Relaxed crystal structures

SrIn2RuO6 (P-3m1), relaxed in r2SCAN:
{"group": "P-3m1", "cell": {"a": 3.502, "c": 11.403}, "sites": [["Sr", "1a", 0, 0, 0], ["In", "2d", "1/3", "2/3", 0.2562], ["Ru", "1b", 0, 0, 0.5], ["O", "2c", 0, 0, 0.3125], ["O", "2d", "1/3", "2/3", 0.4487], ["O", "2d", "1/3", "2/3", 0.8708]]}

SrIn2RuO6 (P21), relaxed in r2SCAN:
{"group": "P2_1", "cell": {"a": 5.474, "b": 5.639, "c": 8.017, "beta": 88.89}, "sites": [["Sr", "2a", 0.741, 0.045, 0.0006], ["In", "2a", 0.7606, 0.9384, 0.5066], ["Ru", "2a", 0.2687, -0.0023, 0.7398], ["In", "2a", 0.2433, -0.007, 0.2551], ["O", "2a", 0.8219, 0.4759, 0.0085], ["O", "2a", 0.6201, 0.5564, 0.4939], ["O", "2a", 0.4309, 0.2892, 0.7873], ["O", "2a", 0.0897, 0.6961, 0.6807], ["O", "2a", 0.4191, 0.3268, 0.2323], ["O", "2a", 0.0348, 0.6911, 0.3349]]}

SrIn2RuO6 (Pnma), relaxed in r2SCAN:
{"group": "Pnma", "cell": {"a": 9.642, "b": 9.508, "c": 11.355}, "sites": [["Sr", "8d", 0.7557, 0.0574, 0.6525], ["In", "8d", 0.4222, 0.0862, 0.1099], ["Ru", "4c", 0.4202, 0.75, 0.1049], ["In", "8d", 0.4242, 0.0876, 0.6041], ["Ru", "4c", 0.4354, 0.75, 0.6209], ["O", "8d", 0.203, 0.0886, 0.1515], ["O", "4c", 0.2217, 0.75, 0.1669], ["O", "8d", 0.1202, 0.0898, 0.4937], ["O", "4c", 0.1069, 0.75, 0.4672], ["O", "8d", 0.5222, 0.0927, 0.783], ["O", "4c", 0.5002, 0.75, 0.7819], ["O", "8d", 0.4328, 0.0903, 0.4164], ["O", "4c", 0.4134, 0.75, 0.4428]]}

SrIn2RuO6 (P63), relaxed in r2SCAN:
{"group": "P6_3", "cell": {"a": 9.73, "c": 9.654}, "sites": [["Sr", "2b", "2/3", "1/3", 0.06], ["Sr", "2b", "2/3", "1/3", 0.426], ["Sr", "2a", 0, 0, 0.2136], ["Ru", "6c", 0.3504, -0.0103, 0.2449], ["In", "6c", 0.3526, 0.0088, 0.5785], ["In", "6c", 0.3473, 0.0073, 0.9111], ["O", "6c", 0.5841, 0.118, 0.2429], ["O", "6c", 0.6131, 0.1191, 0.584], ["O", "6c", 0.6087, 0.1172, 0.904], ["O", "6c", 0.117, 0.8262, 0.2443], ["O", "6c", 0.1109, 0.8022, 0.5917], ["O", "6c", 0.1137, 0.7956, 0.898]]}

SrIn2RuO6 (R3), relaxed in r2SCAN:
{"group": "R3", "cell": {"a": 5.552, "c": 112.353}, "sites": [["Sr", "3a", 0, 0, 0.3353], ["Sr", "3a", 0, 0, 0.0213], ["Sr", "3a", 0, 0, 0.7071], ["Sr", "3a", 0, 0, 0.3938], ["Sr", "3a", 0, 0, 0.0807], ["Sr", "3a", 0, 0, 0.7674], ["Sr", "3a", 0, 0, 0.4539], ["Sr", "3a", 0, 0, 0.1415], ["Ru", "3a", 0, 0, 0.6767], ["Ru", "3a", 0, 0, 0.3635], ["Ru", "3a", 0, 0, 0.0505], ["Ru", "3a", 0, 0, 0.7371], ["Ru", "3a", 0, 0, 0.4238], ["Ru", "3a", 0, 0, 0.1108], ["Ru", "3a", 0, 0, 0.7975], ["Ru", "3a", 0, 0, 0.4837], ["In", "3a", 0, 0, 0.1718], ["In", "3a", 0, 0, 0.8321], ["In", "3a", 0, 0, 0.8599], ["In", "3a", 0, 0, 0.5196], ["In", "3a", 0, 0, 0.5476], ["In", "3a", 0, 0, 0.208], ["In", "3a", 0, 0, 0.2357], ["In", "3a", 0, 0, 0.8962], ["In", "3a", 0, 0, 0.9239], ["In", "3a", 0, 0, 0.5842], ["In", "3a", 0, 0, 0.612], ["In", "3a", 0, 0, 0.2722], ["In", "3a", 0, 0, 0.2998], ["In", "3a", 0, 0, 0.9605], ["In", "3a", 0, 0, 0.9879], ["In", "3a", 0, 0, 0.6498], ["O", "9b", 0.7549, 0.6432, -0.0019], ["O", "9b", 0.5561, -0.0017, 0.0199], ["O", "9b", 0.1108, 0.331, 0.0401], ["O", "9b", 0.885, 0.666, 0.0603], ["O", "9b", 0.4479, -0.0013, 0.0804], ["O", "9b", 0.2163, 0.3313, 0.1003], ["O", "9b", 0.7788, 0.6634, 0.1202], ["O", "9b", 0.5585, -0.015, 0.1395], ["O", "9b", 0.0429, 0.336, 0.1593], ["O", "9b", 0.9568, 0.6305, 0.1796], ["O", "9b", 0.3331, 0.9619, 0.2008], ["O", "9b", 0.2963, 0.2974, 0.2222], ["O", "9b", 0.6686, 0.631, 0.2437], ["O", "9b", 0.6287, 0.9639, 0.2652], ["O", "9b", 0.0001, 0.2979, 0.2867], ["O", "9b", 0.9659, 0.6403, 0.3086]]}

SrIn2RuO6 (P21/c), relaxed in r2SCAN:
{"group": "P2_1/c", "cell": {"a": 31.962, "b": 5.548, "c": 5.664, "beta": 91.13}, "sites": [["Sr", "4e", 0.0944, 0.0007, 0.1755], ["Sr", "4e", 0.2112, 0.0003, 0.1729], ["In", "4e", 0.2839, 0.0082, 0.6822], ["In", "4e", 0.3379, 0.003, 0.1342], ["In", "4e", 0.4102, 0.5015, 0.2398], ["In", "4e", 0.4644, 0.0003, 0.1986], ["Ru", "4e", 0.0313, 0.5292, 0.1303], ["Ru", "4e", 0.1539, 0.5013, 0.1628], ["O", "4e", 0.0235, 0.1847, 0.336], ["O", "4e", 0.0482, 0.7161, 0.4135], ["O", "4e", 0.0925, 0.0636, 0.6454], ["O", "4e", 0.1478, 0.7363, 0.4228], ["O", "4e", 0.1611, 0.2562, 0.9085], ["O", "4e", 0.2163, 0.5545, 0.1577], ["O", "4e", 0.2762, 0.1512, 0.0289], ["O", "4e", 0.3071, 0.7016, 0.8987], ["O", "4e", 0.3496, 0.1427, 0.7699], ["O", "4e", 0.399, 0.6463, 0.603], ["O", "4e", 0.4377, 0.2058, 0.47], ["O", "4e", 0.4743, 0.6484, 0.338]]}
